Relaxed surfaces of BaSrMgTeO6 (F-43m)

Miller indices refer to the conventional cell with roughly a = 8.1 Å. A slab's termination, or an adsorbate's site, needn't be the most stable one. Unless it was free, the lattice is the bulk crystal's, which may come from another functional.

A (111) slab (6 Ba, 6 Mg, 36 O, 6 Sr and 6 Te atoms), relaxed in r2SCAN with the first 22 atoms held:
60
Lattice="5.6818 0 0 0 9.8412 0 0 0 29.7176" pbc="T T F"
Mg 0 0 12.539
Mg 2.841 4.921 12.539
O 1.478 0.853 13.746
O 4.204 0.853 13.746
O 2.841 3.214 13.746
Ba 0 3.28 13.699
O 1.363 5.774 13.746
O 4.319 5.774 13.746
O 0 8.134 13.746
Ba 2.841 8.201 13.699
Te 2.841 1.64 14.859
Te 0 6.561 14.859
Sr 0 0 16.019
O 2.841 0.067 15.971
O 1.478 2.427 15.971
O 4.204 2.427 15.971
Sr 2.841 4.921 16.019
O 0 4.987 15.971
O 1.363 7.348 15.971
O 4.319 7.348 15.971
Mg 0 3.28 17.178
Mg 2.841 8.201 17.178
Mg 2.841 1.646 8.434
O 1.334 2.511 8.982
O 4.348 2.511 8.982
Ba 2.841 5.1 9.041
O 2.841 9.754 9.022
Ba 0 9.63 9.088
O 0 4.888 9.204
O 1.455 7.417 9.238
O 4.226 7.417 9.238
Te 0 3.287 10.154
Te 2.841 8.202 10.235
O 0 1.673 11.214
Sr 0 6.512 11.237
O 1.404 3.98 11.31
O 4.278 3.98 11.31
O 1.504 9.091 11.324
O 4.178 9.091 11.324
O 2.841 6.637 11.395
Sr 2.841 1.661 11.545
Ba 2.841 1.62 18.273
O 2.841 6.486 18.333
O 1.494 4.086 18.376
O 4.188 4.086 18.376
Ba 0 6.605 18.398
O 1.382 9.115 18.416
O 4.3 9.115 18.416
O 0 1.612 18.54
Te 2.841 4.922 19.514
Te 0 9.829 19.612
Sr 0 3.579 20.427
O 1.469 5.681 20.536
O 4.213 5.681 20.536
Sr 2.841 7.98 20.486
O 0 8.247 20.581
O 2.841 3.334 20.659
O 1.348 0.76 20.758
O 4.334 0.76 20.758
Mg 2.841 1.631 21.36

A (111) slab (10 Ba, 10 Mg, 60 O, 10 Sr and 10 Te atoms), relaxed in r2SCAN with the first 38 atoms held:
100
Lattice="5.6818 0 0 0 9.8412 0 0 0 38.9959" pbc="T T F"
Sr 0 0 16.019
O 2.841 0.067 15.971
O 1.478 2.427 15.971
O 4.204 2.427 15.971
Sr 2.841 4.921 16.019
O 0 4.987 15.971
O 1.363 7.348 15.971
O 4.319 7.348 15.971
Mg 0 3.28 17.178
Mg 2.841 8.201 17.178
Ba 2.841 1.64 18.338
Ba 0 6.561 18.338
O 0 1.573 18.385
O 1.478 4.134 18.385
O 4.204 4.134 18.385
O 2.841 6.494 18.385
O 1.363 9.054 18.385
O 4.319 9.054 18.385
Te 0 0 19.498
Te 2.841 4.921 19.498
O 1.363 0.787 20.611
O 4.319 0.787 20.611
O 2.841 3.347 20.611
O 1.478 5.707 20.611
O 4.204 5.707 20.611
O 0 8.268 20.611
Sr 0 3.28 20.658
Sr 2.841 8.201 20.658
Mg 2.841 1.64 21.818
Mg 0 6.561 21.818
Ba 0 0 22.977
O 1.363 2.494 23.025
O 4.319 2.494 23.025
O 0 4.854 23.025
Ba 2.841 4.921 22.977
O 1.478 7.414 23.025
O 4.204 7.414 23.025
O 2.841 9.774 23.025
Mg 2.841 1.649 8.434
O 1.331 2.519 8.957
O 4.351 2.519 8.957
Ba 2.841 5.098 9.026
O 2.841 9.759 9.029
Ba 0 9.636 9.083
O 0 4.893 9.192
O 1.457 7.418 9.228
O 4.224 7.418 9.228
Te 0 3.287 10.136
Te 2.841 8.201 10.23
O 0 1.67 11.19
Sr 0 6.513 11.206
O 1.404 3.983 11.295
O 4.278 3.983 11.295
O 1.501 9.08 11.323
O 4.181 9.08 11.323
O 2.841 6.635 11.389
Sr 2.841 1.655 11.569
Mg 2.841 4.924 12.525
Mg 0 9.83 12.535
O 1.478 0.871 13.739
O 4.203 0.871 13.739
Ba 0 3.303 13.672
Ba 2.841 8.179 13.696
O 2.841 3.212 13.751
O 1.367 5.757 13.758
O 4.315 5.757 13.758
O 0 8.144 13.754
Te 2.841 1.643 14.874
Te 0 6.559 14.85
Te 0 3.283 24.14
Te 2.841 8.197 24.128
O 1.359 4.085 25.246
O 4.323 4.085 25.246
O 2.841 6.623 25.242
O 0 1.711 25.25
Sr 2.841 1.678 25.326
Sr 0 6.523 25.327
O 1.473 8.964 25.257
O 4.209 8.964 25.257
Mg 0 0.005 26.432
Mg 2.841 4.931 26.45
Ba 2.841 8.185 27.538
O 1.494 0.818 27.642
O 4.188 0.818 27.642
O 2.841 3.213 27.604
Ba 0 3.33 27.688
O 1.38 5.841 27.694
O 4.302 5.841 27.694
O 0 8.186 27.845
Te 2.841 1.646 28.787
Te 0 6.553 28.899
Sr 0 0.297 29.693
O 1.47 2.402 29.811
O 4.212 2.402 29.811
Sr 2.841 4.709 29.765
O 2.841 0.051 29.92
O 0 4.962 29.855
O 1.351 7.307 30.051
O 4.331 7.307 30.051
Mg 2.841 8.194 30.633
